Relaxed structures: amorphous SiO2/HfO2 with an oxide layer of 75% Ba and 25% P

Each slab has the added oxide between SiO2 below and HfO2 above. Learned potentials melted, quenched and relaxed it. DFT then relaxed only its middle, for up to 12 steps.

A slab (Ba6Hf24O107P2Si24), relaxed in r2SCAN:
163
Lattice="10.5 0 0 0 10.5 0 0 0 30" pbc="T T F"
O 7.79 6.24 5.332
O 10.41 6.859 5.322
O 4.939 6.402 5.384
O 6.233 4.165 5.557
O 9.533 4.225 5.662
O 2.525 7.428 5.707
O 0.733 9.463 5.693
O 2.498 0.951 5.872
Si 6.339 5.727 5.887
Si 9.263 5.832 5.915
O 10.414 1.648 5.979
O 7.831 2.153 5.954
Si 0.988 7.881 6.043
O 5.089 1.95 6.116
Si 1.001 0.464 6.32
Si 6.422 2.822 6.425
Si 9.294 2.764 6.388
Si 3.802 6.824 6.499
Si 3.625 1.691 6.784
O 2.949 3.075 7.27
O 3.467 5.588 7.532
O 6.349 5.993 7.494
O 9.305 6.053 7.539
O 4.55 7.909 7.464
O 0.857 7.606 7.645
O 0.977 0.293 7.926
O 1.061 4.887 7.882
O 3.947 0.714 8.017
O 9.174 3.035 8.012
O 6.599 3.22 8.012
O 7.126 8.416 7.969
Si 2.572 4.368 8.145
Si 5.906 7.375 8.199
Si 0.24 6.236 8.275
O 9.079 9.995 8.657
O 6.504 0.295 8.762
Si 7.905 3.385 8.989
Si 7.565 9.588 8.988
Si 0.072 10.368 9.165
Si 4.993 0.726 9.275
O 2.606 3.992 9.733
O 8.114 4.804 9.761
O 5.638 7.206 9.78
O 0.296 6.381 9.854
O 4.925 2.187 9.999
O 0.785 9.173 9.996
O 10.493 1.154 10.117
O 7.856 2.284 10.174
O 4.529 10.149 10.381
O 7.449 8.963 10.514
Si 6.427 7.809 11.06
O 6.042 4.438 11.162
Si 5.232 3.067 11.333
Si 2.257 3.765 11.311
Si 7.762 5.118 11.346
Si 0.295 6.191 11.449
Si 1.268 9.01 11.533
Si 0.195 1.312 11.709
Si 7.873 2.347 11.786
O 1.238 2.58 11.779
O 2.847 8.749 11.763
O 1.575 5.176 11.861
O 9.348 5.715 11.879
O 7.094 6.568 11.852
Si 4.229 9.634 11.9
O 3.747 3.481 11.991
O 0.611 7.645 12.14
O 5.371 8.425 12.134
O 6.291 2.046 12.22
O 0.873 10.423 12.248
O 9.154 1.492 12.269
O 8.089 3.837 12.373
O 4.234 0.13 13.102
Ba 4.23 6.324 13.725
O 10.186 0.57 14.518
O 10.294 3.165 14.569
Ba 5.807 1.119 14.832
Ba 8.22 4.742 14.874
O 5.79 4.208 15.013
P 9.795 1.845 15.202
O 8.287 2.016 15.453
O 3.592 8.139 15.628
Ba 1.612 9.92 15.812
O 3.466 5.526 15.973
O 4.153 2.13 16.438
Ba 1.229 4.369 16.413
O 10.031 8.323 16.355
O 0.174 1.78 16.554
O 7.67 7.224 16.642
Hf 4.739 4.112 16.651
O 9.699 5.871 16.93
P 9.194 7.319 17.06
Hf 3.658 7.252 17.323
O 3.075 3.712 18.04
O 5.345 5.745 17.97
O 2.032 0.917 18.346
O 8.8 2.758 18.262
O 5.736 3.169 18.274
O 5.169 8.339 18.319
O 2.359 8.63 18.279
O 2.206 6.06 18.402
O 5.559 0.577 18.514
Hf 3.893 1.89 18.531
O 8.923 0.195 18.554
Hf 10.434 1.652 18.561
Hf 6.754 7.194 18.577
O 8.968 7.619 18.608
Hf 7.226 1.8 19.008
O 0.714 3.323 19.301
Ba 9.152 4.861 19.561
Hf 2.286 4.399 19.869
Hf 2.045 10.112 19.924
Hf 5.534 4.434 20.011
Hf 2.05 7.308 19.97
O 7.13 8.602 20.002
Hf 5.338 9.661 20.016
Hf 9.039 9.45 20.058
O 6.89 5.988 20.209
O 0.491 8.652 20.167
O 3.893 3.191 20.262
O 3.783 0.647 20.37
O 0.258 0.66 20.409
O 7.075 3.228 20.364
O 7.294 0.502 20.545
O 0.722 5.879 20.524
O 3.703 5.886 20.497
O 3.559 8.66 20.465
O 2.041 4.666 22.126
O 5.538 4.665 22.126
O 9.039 4.666 22.127
O 2.037 9.916 22.128
O 5.54 9.916 22.13
O 9.039 9.916 22.13
O 2.041 1.941 22.322
O 5.542 1.94 22.322
O 9.039 1.94 22.327
O 2.043 7.191 22.319
O 5.539 7.19 22.323
O 9.04 7.189 22.326
Hf 0.29 0.826 22.614
Hf 3.79 0.828 22.611
Hf 7.29 0.827 22.616
Hf 0.291 6.077 22.61
Hf 3.79 6.077 22.611
Hf 7.289 6.077 22.611
Hf 2.041 3.413 23.709
Hf 5.541 3.412 23.71
Hf 9.04 3.412 23.711
Hf 2.042 8.661 23.709
Hf 5.54 8.662 23.712
Hf 9.041 8.661 23.712
O 0.291 2.264 24.136
O 3.791 2.265 24.136
O 7.289 2.264 24.141
O 0.291 4.703 24.08
O 3.79 4.705 24.082
O 7.286 4.704 24.082
O 0.293 7.512 24.135
O 3.791 7.514 24.138
O 7.288 7.515 24.136
O 0.29 9.951 24.084
O 3.786 9.955 24.081
O 7.289 9.954 24.087

A slab (Ba6Hf24O107P2Si24), relaxed in r2SCAN:
163
Lattice="10.5 0 0 0 10.5 0 0 0 30" pbc="T T F"
O 7.074 5.351 5.391
O 8.519 3.264 5.461
O 4.987 6.878 5.55
O 9.658 9.838 5.582
O 0.181 1.954 5.73
O 0.359 4.674 5.742
O 5.812 2.971 5.829
O 2.232 6.563 5.82
O 10.15 7.222 5.753
O 7.643 7.976 5.831
O 3.707 4.437 5.865
Si 6.57 6.749 6.041
Si 7.146 3.866 6.059
Si 9.993 3.36 6.153
Si 3.713 6.039 6.213
Si 0.732 6.16 6.322
Si 9.18 8.419 6.258
Si 0.029 0.477 6.381
O 3.584 1.677 6.473
Si 4.358 3.107 6.562
O 1.559 10.446 6.59
Si 2.772 0.63 7.432
O 6.54 6.491 7.629
O 7.267 3.893 7.684
O 9.779 0.637 7.826
O 9.819 3.483 7.764
O 3.912 6.239 7.817
O 9.44 8.628 7.877
O 0.684 6.24 7.952
O 3.672 9.899 8.034
O 4.418 3.445 8.133
Si 8.556 4.02 8.639
Si 5.299 6.483 8.641
O 2.139 1.494 8.66
Si 9.726 9.904 8.902
O 8.817 5.601 8.961
Si 10.245 6.42 9.285
O 5.178 7.949 9.314
Si 4.199 9.268 9.475
Si 4.629 3.899 9.668
O 5.571 5.269 9.657
O 0.566 10.219 9.75
Si 1.303 1.154 9.986
O 8.516 10.164 9.963
O 8.469 3.226 10.059
O 9.864 7.738 10.07
O 0.459 2.473 10.307
O 0.549 5.46 10.346
O 2.855 8.838 10.293
O 3.199 4.238 10.354
O 5.043 10.213 10.474
O 5.38 2.876 10.687
Si 9.614 2.799 11.139
Ba 7.33 7.102 11.199
O 2.13 0.749 11.331
Si 8.507 0.011 11.553
Si 2.452 9.665 11.635
O 9.293 1.404 11.908
Si 3.308 4.759 11.913
Si 0.371 5.344 11.92
O 7.027 0.232 12.009
O 4.319 5.941 12.04
Si 5.388 10.172 12.14
O 9.924 4.022 12.186
Si 5.222 2.705 12.315
O 1.3 8.865 12.449
O 9.151 9.223 12.421
O 1.83 5.078 12.588
O 3.685 9.734 12.642
O 10.248 6.675 12.652
O 5.019 1.197 12.8
O 3.814 3.43 12.766
O 5.895 8.736 12.775
Si 10.399 8.3 13.024
O 6.468 3.452 13.05
O 7.441 5.765 13.31
Ba 3.79 7.472 13.883
P 6.965 4.554 14.092
Ba 2.456 1.574 14.517
O 10.303 8.305 14.624
Ba 7.46 8.895 14.842
O 8.075 3.916 14.911
O 5.76 4.942 14.994
O 0.39 0.356 15.466
Ba 10.059 5.674 15.553
O 4.287 10.468 15.693
O 6.742 0.688 15.849
O 5.148 7.724 15.995
O 2.453 8.234 15.981
O 1.198 3.122 16.127
O 7.846 6.757 16.185
Ba 9.017 1.972 16.442
P 5.37 0.686 16.488
Hf 0.743 9.235 16.468
Hf 6.163 6.154 16.685
O 4.911 2.112 16.861
Hf 3.869 8.61 17.343
O 10.365 7.6 17.361
O 5.438 10.266 17.799
O 10.046 4.453 17.899
O 2.309 9.953 17.855
Hf 1.29 3.329 18.026
O 9.789 9.947 18.044
O 6.129 4.545 18.065
O 2.888 4.641 18.133
O 5.852 7.122 18.507
Hf 4.536 3.292 18.568
O 3.193 7.416 18.757
O 0.193 1.902 18.905
O 2.822 2.084 18.858
O 7.816 1.35 18.96
Hf 9.815 8.165 19.141
O 8.405 6.743 19.416
Hf 2.585 0.26 19.644
Hf 6.257 0.319 19.687
Hf 9.503 0.616 19.681
Hf 9.712 5.173 19.7
Hf 6.448 5.724 19.721
Hf 2.548 5.88 19.72
O 5.301 2.005 19.769
O 0.645 6.791 19.784
O 4.332 9.855 20.147
O 1.063 4.323 20.176
O 7.949 4.344 20.243
O 4.495 4.769 20.167
O 8.045 9.561 20.206
O 0.799 9.759 20.201
O 2.697 0.405 21.844
O 6.202 0.402 21.844
O 9.7 0.405 21.847
O 2.696 5.656 21.846
O 6.201 5.652 21.841
O 9.702 5.653 21.841
O 2.7 3.126 22.041
O 6.2 3.125 22.034
O 9.701 3.125 22.043
O 2.699 8.378 22.043
O 6.201 8.374 22.037
O 9.699 8.376 22.038
Hf 0.951 4.242 22.33
Hf 4.45 4.24 22.325
Hf 7.951 4.24 22.324
Hf 0.948 9.492 22.33
Hf 4.451 9.49 22.326
Hf 7.95 9.492 22.328
Hf 2.7 1.654 23.43
Hf 6.2 1.654 23.427
Hf 9.699 1.654 23.434
Hf 2.699 6.904 23.431
Hf 6.201 6.902 23.427
Hf 9.699 6.903 23.427
O 0.95 0.359 23.805
O 4.449 0.357 23.799
O 7.95 0.359 23.803
O 0.948 5.609 23.804
O 4.452 5.607 23.8
O 7.951 5.609 23.797
O 0.95 2.802 23.857
O 4.451 2.799 23.852
O 7.946 2.802 23.854
O 4.451 8.049 23.854
O 0.947 8.052 23.855
O 7.949 8.05 23.855

A slab (Ba6Hf24O107P2Si24), relaxed in r2SCAN:
163
Lattice="10.5 0 0 0 10.5 0 0 0 30" pbc="T T F"
O 1.726 0.815 5.334
O 8.563 4.352 5.388
O 4.494 1.259 5.533
O 8.873 7.211 5.468
O 9.904 9.843 5.455
O 7.326 1.817 5.658
O 9.898 2.016 5.692
O 2.766 3.223 5.715
O 5.592 3.574 5.939
Si 0.227 0.651 5.997
Si 2.967 1.622 6.026
Si 8.208 5.837 6.044
O 6.58 5.995 5.997
Si 8.563 2.838 6.074
Si 5.797 2.002 6.201
O 1.761 5.754 6.22
Si 9.53 8.482 6.283
Si 2.728 4.519 6.669
Si 5.654 4.928 6.805
O 0.451 7.987 6.837
O 4.114 5.325 6.931
Si 1.43 6.865 7.371
O 8.553 8.902 7.496
O 0.432 0.506 7.612
O 2.876 1.287 7.621
O 8.64 5.703 7.615
O 8.455 3.114 7.687
O 5.712 1.647 7.772
O 2.737 7.598 8.002
O 2.188 3.916 8.084
O 6.353 4.644 8.251
Si 7.969 4.474 8.461
Si 1.719 0.686 8.596
O 0.811 6.047 8.623
O 6.681 10.021 8.914
Si 8.082 9.222 8.994
Si 6.066 0.975 9.166
Si 1.238 4.614 9.181
O 2.239 9.801 9.181
Si 2.668 8.3 9.527
O 0.056 3.584 9.643
O 9.115 10.234 9.739
O 7.963 7.868 9.835
O 1.53 1.538 9.968
O 7.088 1.971 9.974
O 8.289 4.663 10.003
O 4.766 0.841 10.097
O 4.136 8.11 10.165
O 2.087 4.236 10.592
Si 1.09 2.871 10.724
O 1.597 7.786 10.662
Si 9.283 10.331 11.34
Si 7.934 7.775 11.499
Si 7.381 1.992 11.571
Si 8.262 4.823 11.604
Si 4.694 0.818 11.734
O 9.654 7.425 11.667
O 6.317 8.249 11.683
Si 4.729 8.258 11.706
O 0.291 9.875 11.674
O 8.849 1.333 11.845
Ba 4.427 4.559 11.837
Si 0.57 8.18 11.917
O 7.524 6.186 11.996
O 7.323 3.542 12.09
O 3.692 1.938 12.228
O 8.297 9.353 12.166
O 4.242 9.8 12.179
O 6.226 1.135 12.297
O 0.698 2.592 12.259
O 9.705 4.668 12.3
O 4.209 7.073 12.64
Si 0.039 3.721 13.302
O 1.158 8.192 13.397
Ba 1.992 0.369 13.453
O 1.365 4.535 13.826
O 3.821 4.458 14.307
O 9.668 3.111 14.475
P 2.473 4.154 14.916
Ba 8.266 9.858 14.857
Ba 5.246 6.791 14.982
O 5.515 9.697 15.123
O 2.248 2.682 15.274
O 7.671 7.453 15.254
O 0.462 0.18 15.708
O 3.251 0.244 15.804
O 7.717 1.63 16.092
O 7.477 4.735 16.119
O 2.219 5.081 16.107
Ba 1.351 8.048 16.188
P 4.468 9.861 16.212
Hf 8.853 3.335 16.334
Hf 8.35 6.454 16.735
O 3.958 8.48 16.657
Hf 1.56 1.267 16.796
O 9.98 5.221 16.784
O 0.185 2.741 17.237
O 9.467 8.124 17.308
O 5.111 0.142 17.438
Hf 6.768 1.311 17.747
Hf 1.089 4.564 17.895
O 7.774 3.031 18.335
O 1.906 10.473 18.3
O 2.67 3.256 18.373
O 1.888 6.415 18.463
O 7.447 6.888 18.526
O 7.685 10.333 18.552
Hf 8.661 8.696 19.043
O 5.436 2.042 19.421
O 0.067 4.42 19.599
O 4.703 7.252 19.765
Hf 3.697 3.17 19.997
O 5.351 4.62 20.049
O 10.316 9.05 19.965
O 0.314 1.458 20.118
Hf 6.913 3.301 20.126
Hf 2.824 6.77 20.098
Ba 5.022 9.933 20.165
Hf 1.312 10.276 20.161
Hf 6.482 6.492 20.253
O 7.485 8.277 20.713
O 2.941 1.462 20.797
O 8.215 1.948 20.843
Hf 10.092 3.022 20.787
O 2.774 4.884 20.805
O 7.875 4.979 20.805
O 2.6 8.669 20.77
O 1.237 3.253 22.43
O 6.486 3.253 22.436
O 1.235 6.755 22.431
O 6.484 6.756 22.436
O 1.234 10.253 22.431
O 6.483 10.254 22.437
O 3.765 3.254 22.63
O 9.014 3.255 22.634
O 3.763 6.754 22.63
O 9.012 6.757 22.634
O 3.762 10.255 22.631
O 9.011 10.255 22.634
Hf 2.651 1.505 22.914
Hf 7.9 1.505 22.922
Hf 2.652 5.003 22.915
Hf 7.902 5.005 22.92
Hf 2.65 8.504 22.915
Hf 7.898 8.506 22.924
Hf 5.237 3.253 24.02
Hf 10.489 3.254 24.018
Hf 5.235 6.753 24.021
Hf 10.488 6.755 24.018
Hf 5.234 10.254 24.021
Hf 10.487 10.254 24.018
O 1.282 1.505 24.386
O 4.09 1.505 24.444
O 6.531 1.504 24.393
O 9.342 1.505 24.447
O 1.283 5.002 24.386
O 4.091 5.004 24.445
O 6.532 5.004 24.391
O 9.344 5.007 24.446
O 1.282 8.505 24.389
O 4.09 8.504 24.442
O 6.53 8.504 24.396
O 9.343 8.506 24.447

A slab (Ba6Hf24O107P2Si24), relaxed in r2SCAN:
163
Lattice="10.5 0 0 0 10.5 0 0 0 30" pbc="T T F"
O 9.453 1.031 5.382
O 2.692 1.472 5.394
O 0.976 9.902 5.374
O 3.265 4.152 5.617
O 4.354 6.725 5.64
O 9.105 8.671 5.58
O 3.424 9.337 5.567
O 8.498 3.562 5.763
Si 9.963 10.041 5.893
O 0.69 3.065 6.012
Si 2.359 10.477 5.989
Si 2.338 2.895 6.144
O 5.934 4.643 6.052
O 8.193 6.123 6.107
Si 9.647 2.476 6.177
Si 4.397 5.188 6.255
Si 4.208 8.184 6.387
Si 7.524 4.675 6.492
Si 8.807 7.499 6.714
O 5.645 8.907 6.665
O 9.979 10.101 7.515
O 2.252 0.192 7.621
O 10.143 7.243 7.577
O 9.347 2.107 7.74
O 2.799 2.696 7.701
O 3.351 7.867 7.74
O 3.961 5.355 7.823
O 7.769 8.031 7.821
O 7.481 0.161 7.867
Si 6.704 9.219 7.85
O 7.533 4.379 8.078
Si 9.003 0.622 8.297
Si 2.952 1.328 8.566
Si 3.072 6.487 8.575
O 1.5 6.109 8.709
O 4.458 0.77 8.829
O 9.852 4.77 8.836
Si 10.446 6.267 8.832
O 5.924 9.16 9.266
Si 8.384 4.338 9.427
O 9.223 0.477 9.889
O 2.281 1.794 10.01
Si 4.998 10.273 10.026
O 8.246 2.873 10.086
O 3.607 6.657 10.09
O 10.121 6.943 10.275
O 8.03 5.439 10.567
O 6.018 0.763 10.842
O 3.267 4.196 10.805
Si 8.95 1.693 10.927
O 3.842 9.633 10.876
Ba 1.723 8.591 11.156
Si 2.7 2.754 11.293
O 10.33 2.157 11.532
Si 3.515 5.709 11.454
Si 9.276 6.084 11.46
O 10.196 4.794 11.86
Si 6.45 1.606 12.116
O 3.705 1.772 12.118
O 6.306 3.227 12.068
O 8.047 1.253 12.22
O 4.988 5.546 12.175
O 2.518 6.51 12.414
O 1.734 3.235 12.508
Si 0.128 3.399 12.579
O 8.928 7.062 12.624
Si 5.667 4.361 13.068
O 5.737 1.139 13.513
Si 4.256 1.865 13.636
O 4.489 3.473 13.882
O 9.974 3.177 13.994
Ba 7 7.508 14.094
O 6.528 5.022 14.216
O 3.465 1.213 14.83
O 0.928 0.423 14.938
Ba 8.948 0.963 15.088
Ba 2.246 8.096 15.227
O 8.964 8.778 15.468
O 4.777 8.285 15.553
Si 2.132 0.985 15.816
Ba 9.982 4.564 16.08
Ba 4.717 4.469 16.346
O 0.196 7.161 16.327
O 1.969 2.435 16.603
O 7.904 2.821 16.567
P 9.38 7.861 16.596
O 2.809 6.092 16.816
O 8.352 6.697 16.774
O 2.592 10.287 16.841
P 5.408 8.248 16.931
O 6.599 9.24 16.958
O 5.838 6.769 17.205
O 9.384 8.616 17.973
O 4.442 8.611 18.106
O 8.845 0.965 18.399
Hf 7.674 2.697 18.443
O 0.851 4.529 18.472
O 8.729 4.521 18.481
O 0.944 0.928 18.639
O 6.296 1.065 18.635
Hf 1.991 2.717 18.634
O 6.179 4.415 18.575
Hf 7.428 6.121 18.605
Hf 2.288 6.084 18.654
O 1.539 8.063 18.704
Hf 7.598 9.883 18.767
Hf 2.435 9.958 18.847
O 3.421 4.171 18.919
O 3.459 1.392 19.057
O 6.916 8.005 19.169
O 3.901 6.481 19.853
O 9.106 6.493 19.857
Hf 10.401 8.081 19.993
Hf 10.092 0.994 20.117
Hf 10.048 4.593 20.075
Hf 5.137 8.064 20.125
Hf 5.036 0.952 20.191
O 9.035 2.764 20.166
Hf 4.944 4.622 20.185
O 9.116 9.686 20.222
O 3.896 9.676 20.276
O 1.054 2.815 20.492
O 6.293 6.129 20.532
O 1.011 6.228 20.509
O 1.11 9.818 20.538
O 6.382 9.899 20.535
O 5.791 2.806 20.606
O 2.819 4.533 22.148
O 2.818 8.038 22.146
O 2.82 1.039 22.15
O 8.07 1.038 22.152
O 8.069 4.535 22.153
O 8.067 8.036 22.151
O 0.292 1.041 22.346
O 5.542 1.034 22.34
O 0.29 4.537 22.344
O 5.541 4.531 22.345
O 0.29 8.038 22.346
O 5.54 8.032 22.342
Hf 1.409 2.789 22.634
Hf 6.659 2.783 22.633
Hf 1.404 6.287 22.63
Hf 6.655 6.282 22.634
Hf 1.406 9.789 22.632
Hf 6.657 9.784 22.633
Hf 4.074 1.032 23.734
Hf 9.322 1.038 23.737
Hf 4.071 4.53 23.734
Hf 9.322 4.535 23.737
Hf 4.068 8.032 23.731
Hf 9.319 8.036 23.736
O 2.779 2.787 24.11
O 8.028 2.786 24.11
O 2.774 6.288 24.101
O 8.024 6.289 24.108
O 2.776 9.784 24.105
O 8.025 9.786 24.108
O 5.221 2.779 24.159
O 10.47 2.789 24.163
O 5.215 6.281 24.157
O 10.466 6.285 24.159
O 5.218 9.783 24.155
O 10.467 9.788 24.158

A slab (Ba6Hf24O107P2Si24), relaxed in r2SCAN:
163
Lattice="10.5 0 0 0 10.5 0 0 0 30" pbc="T T F"
O 9.097 1.572 5.296
O 8.231 4.339 5.385
O 7.171 6.848 5.386
O 8.261 9.441 5.442
O 0.413 10.182 5.685
Si 9.341 0.075 5.947
O 3.192 10.084 6.037
Si 8.939 3.014 6.088
O 5.529 4.785 6.057
Si 7.1 5.345 6.067
Si 7.196 8.347 6.074
O 5.653 8.899 6.092
O 5.599 0.946 6.27
O 2.897 3.779 6.509
O 10.487 3.394 6.599
Si 4.717 10.113 6.657
Si 1.708 10.411 6.669
O 1.726 1.472 7.108
O 7.702 2.66 7.112
Si 4.393 4.19 7.115
Si 1.526 3.075 7.173
Si 6.295 1.896 7.409
O 9.164 0.213 7.565
O 7.541 5.536 7.626
O 7.702 8.119 7.604
O 5.116 2.912 7.811
O 1.435 9.415 7.925
O 4.138 5.215 8.348
O 4.487 10.1 8.266
O 6.744 0.899 8.6
Si 7.386 6.855 8.57
O 1.603 3.578 8.706
Si 8.28 0.438 8.885
O 5.848 6.997 9.069
O 9.033 1.734 9.493
Si 1.494 9.292 9.498
Si 4.95 5.771 9.656
O 8.425 6.698 9.781
Si 4.302 10.052 9.873
O 8.152 9.809 10.043
O 0.813 0.161 10.069
O 0.617 8.059 10.058
O 2.994 9.106 10.066
O 6.085 4.64 10.21
Si 1.399 3.86 10.282
O 3.968 0.969 10.572
O 5.584 9.42 10.588
O 10.335 3.658 10.682
O 1.737 5.355 10.736
Si 9.267 2.484 10.87
O 4.095 6.247 10.921
O 2.394 2.913 11.104
Si 7.048 9.522 11.241
O 7.818 3.137 11.251
Si 8.35 6.825 11.385
P 6.788 4.249 11.567
Si 0.536 0.305 11.656
Si 0.537 7.892 11.677
Si 3.131 1.656 11.791
O 7.403 8.04 11.803
O 9.869 1.4 11.933
Si 2.738 6 11.867
O 7.659 5.484 12.011
O 9.813 6.897 12.041
O 1.949 7.402 12.249
O 0.169 9.361 12.291
O 7.095 0.107 12.413
O 1.921 0.705 12.353
O 5.877 3.897 12.649
O 4.021 1.974 13.065
O 3.04 5.278 13.226
Si 7.635 0.106 13.984
O 8.611 9.391 14.251
O 8.253 1.499 14.468
Ba 5.107 5.607 14.513
O 4.921 8.33 14.454
Si 3.67 1.771 14.674
O 3.8 0.075 14.813
O 2.13 2.067 14.98
O 6.275 10.429 14.976
Ba 0.097 0.545 15.15
P 4.962 9.61 15.237
O 4.672 2.639 15.569
Ba 8.616 7.55 15.958
Ba 2.079 4.196 16.338
Ba 2.143 7.839 16.445
Ba 7.053 2.268 16.594
O 4.069 5.88 16.715
O 0.018 5.967 16.725
O 10.347 9.216 16.737
O 4.82 9.388 16.722
O 8.758 0.797 18.382
O 8.752 3.963 18.393
O 8.822 7.601 18.45
O 3.466 3.961 18.54
O 5.993 4.056 18.496
O 6.054 7.569 18.535
O 0.766 0.733 18.584
O 3.546 0.675 18.58
O 6.05 0.762 18.557
O 0.788 4.003 18.599
Hf 4.678 5.893 18.649
O 3.53 7.769 18.55
Hf 10.084 5.854 18.708
O 0.861 7.651 18.68
Hf 10.052 9.408 18.743
Hf 4.749 9.428 18.874
Hf 4.638 2.368 19.073
Hf 9.95 2.379 19.061
Hf 7.41 7.574 20.027
Hf 2.129 0.614 20.112
Hf 7.409 0.622 20.076
Hf 2.136 4.137 20.135
Hf 7.354 4.167 20.053
O 8.539 5.829 20.17
O 3.289 5.873 20.172
Hf 2.199 7.656 20.155
O 8.511 9.403 20.154
O 8.504 2.379 20.435
O 3.311 9.42 20.372
O 3.256 2.366 20.501
O 0.773 5.832 20.507
O 6.019 5.838 20.5
O 0.762 9.425 20.514
O 6.014 9.408 20.494
O 0.748 2.379 20.608
O 5.985 2.404 20.578
O 1.902 0.627 22.218
O 7.154 0.635 22.224
O 1.905 4.131 22.219
O 7.155 4.125 22.224
O 1.904 7.629 22.223
O 7.154 7.629 22.224
O 4.627 0.63 22.414
O 9.876 0.629 22.413
O 4.627 4.128 22.417
O 9.877 4.13 22.416
O 4.628 7.628 22.418
O 9.876 7.63 22.417
Hf 0.491 2.38 22.7
Hf 5.744 2.379 22.71
Hf 0.492 5.88 22.705
Hf 5.741 5.878 22.707
Hf 0.492 9.379 22.703
Hf 5.741 9.38 22.705
Hf 3.155 0.627 23.803
Hf 8.407 0.629 23.808
Hf 3.155 4.127 23.806
Hf 8.407 4.128 23.808
Hf 3.156 7.628 23.807
Hf 8.406 7.629 23.807
O 1.861 2.38 24.173
O 4.302 2.377 24.232
O 7.112 2.382 24.187
O 9.555 2.378 24.229
O 1.861 5.879 24.18
O 4.303 5.877 24.232
O 7.112 5.88 24.18
O 9.553 5.879 24.231
O 1.861 9.383 24.178
O 4.302 9.378 24.229
O 7.111 9.383 24.178
O 9.553 9.379 24.231

A slab (Ba6Hf24O107P2Si24), relaxed in r2SCAN:
163
Lattice="10.5 0 0 0 10.5 0 0 0 30" pbc="T T F"
O 8.393 4.509 5.222
O 8.244 7.063 5.212
O 7.973 9.884 5.296
O 0.347 5.81 5.433
O 7.394 2.097 5.564
O 5.726 4.216 5.697
O 3.001 4.612 5.726
Si 9.213 5.822 5.748
O 9.852 1.128 5.9
Si 7.237 3.66 6
Si 8.248 0.815 6.072
O 0.649 3.451 6.143
Si 8.273 8.459 6.053
Si 1.443 4.853 6.236
O 4.195 2.248 6.333
Si 4.308 3.884 6.42
O 9.821 8.393 6.49
Si 0.405 1.994 6.78
O 1.873 1.411 7.031
O 1.326 9.439 7.3
Si 3.43 1.327 7.42
O 9.158 5.789 7.375
O 7.431 8.527 7.468
O 3.8 10.243 7.525
O 7.784 0.582 7.626
O 7.485 3.846 7.613
O 1.698 5.361 7.767
Si 0.031 8.687 7.893
O 4.382 4.26 8.024
O 3.086 7.684 8.087
Si 2.68 9.255 8.148
O 10.147 2.132 8.176
Si 8.338 4.94 8.471
Si 7.905 9.722 8.507
Si 1.965 6.646 8.706
O 0.535 7.417 8.763
O 9.495 9.501 8.837
O 3.798 1.893 8.893
O 7.49 6.053 9.254
Si 4.363 3.34 9.379
Si 10.142 2.863 9.562
O 9.105 4.094 9.606
O 1.073 3.525 9.779
O 6.92 9.643 9.753
O 2.349 9.74 9.788
O 5.813 3.328 10.072
O 2.515 6.241 10.179
O 5.187 6.113 10.427
O 9.942 1.631 10.569
O 3.429 3.718 10.651
Si 6.768 6.192 10.668
Si 1.953 3.133 11.054
O 2.142 1.516 11.178
Si 3.773 6.407 11.238
O 7.533 2.087 11.3
Si 7.215 9.228 11.283
Si 2.234 10.41 11.321
O 7.297 7.582 11.403
O 3.943 8.024 11.434
Si 6.555 3.355 11.516
Si 8.883 1.279 11.703
O 7.169 4.92 11.651
O 8.459 10.175 11.725
O 5.995 9.677 12.23
O 1.028 9.864 12.339
O 3.545 10.304 12.339
O 1.443 3.688 12.445
O 3.769 5.667 12.647
Si 4.513 9.005 12.578
O 5.848 3.124 12.939
O 9.297 1.797 13.13
Ba 3.452 2.892 13.677
Si 0.559 10.135 13.931
O 4.708 8.288 13.977
Ba 5.878 5.726 14.125
Ba 7.177 0.938 14.166
O 9.528 9.788 14.273
O 1.214 1.09 14.396
Ba 0.008 3.409 14.592
O 1.357 9.301 15.186
O 3.876 4.823 15.701
O 8.374 2.715 15.77
Ba 3.124 7.506 15.763
O 3.884 10.44 16.002
Hf 1.972 0.546 16.288
O 2.361 2.524 16.27
O 6.824 6.839 16.367
Ba 9.29 8.641 16.483
O 7.154 0.333 16.752
O 0.722 6.532 16.771
O 10.417 0.761 17.087
Hf 3.765 3.625 17.189
Hf 8.574 1.789 17.392
O 5.767 3.6 17.411
O 5.171 8.376 17.445
Hf 5.34 10.42 17.36
P 6.209 7.224 17.704
O 4.319 1.607 18.007
P 0.809 6.558 18.28
O 2.136 0.248 18.426
O 9.996 2.922 18.385
O 5.482 6.139 18.483
O 7.34 7.865 18.567
O 1.999 7.506 18.707
O 1.097 5.14 18.85
O 10.022 7.209 18.843
O 3.763 4.416 19.136
O 8.993 0.407 19.151
Hf 0.439 1.097 19.16
Hf 5.94 4.053 19.245
O 7.508 2.547 19.326
O 5.773 0.029 19.377
O 7.628 5.158 19.486
Hf 3.74 0.993 19.825
O 2.185 2.34 20.023
Hf 9.099 3.791 20.005
Hf 8.311 7.042 20.181
Hf 7.404 0.508 20.345
Hf 2.265 4.347 20.405
O 3.65 9.529 20.493
O 5.043 2.467 20.561
Hf 2.176 8.295 20.583
O 0.644 9.625 20.557
O 10.34 2.304 20.764
O 9.698 5.553 20.788
O 7.978 9.253 20.932
O 1.8 6.288 21.169
O 6.852 6.727 21.627
O 8.552 3.552 22.025
O 9.288 7.678 21.953
O 3.532 4.146 22.17
Hf 9.957 9.676 22.244
O 3.549 0.766 22.329
O 6.163 0.764 22.279
O 8.87 0.868 22.307
O 6.06 4.211 22.288
O 3.599 7.615 22.294
O 0.778 4.238 22.512
Hf 0.108 6.235 22.495
Hf 5.039 2.492 22.665
Hf 5.145 6.026 22.695
O 0.85 0.579 22.837
Hf 10.207 2.437 22.772
O 0.871 8.183 23.042
Hf 4.946 9.705 23.008
Hf 7.721 7.447 23.367
O 5.745 7.974 23.497
Hf 7.632 4.139 23.691
O 9.024 5.871 23.703
Hf 7.499 0.826 23.843
Hf 2.325 4.241 23.815
O 8.46 9.347 23.806
Hf 2.425 0.962 23.976
Hf 2.565 7.588 23.952
O 3.672 2.562 24.205
O 6.393 2.578 24.173
O 6.594 5.813 24.193
O 3.75 5.854 24.214
O 8.868 2.495 24.325
O 1.296 5.997 24.256
O 1.194 2.571 24.377
O 3.126 9.543 24.4
O 5.883 10.383 24.583
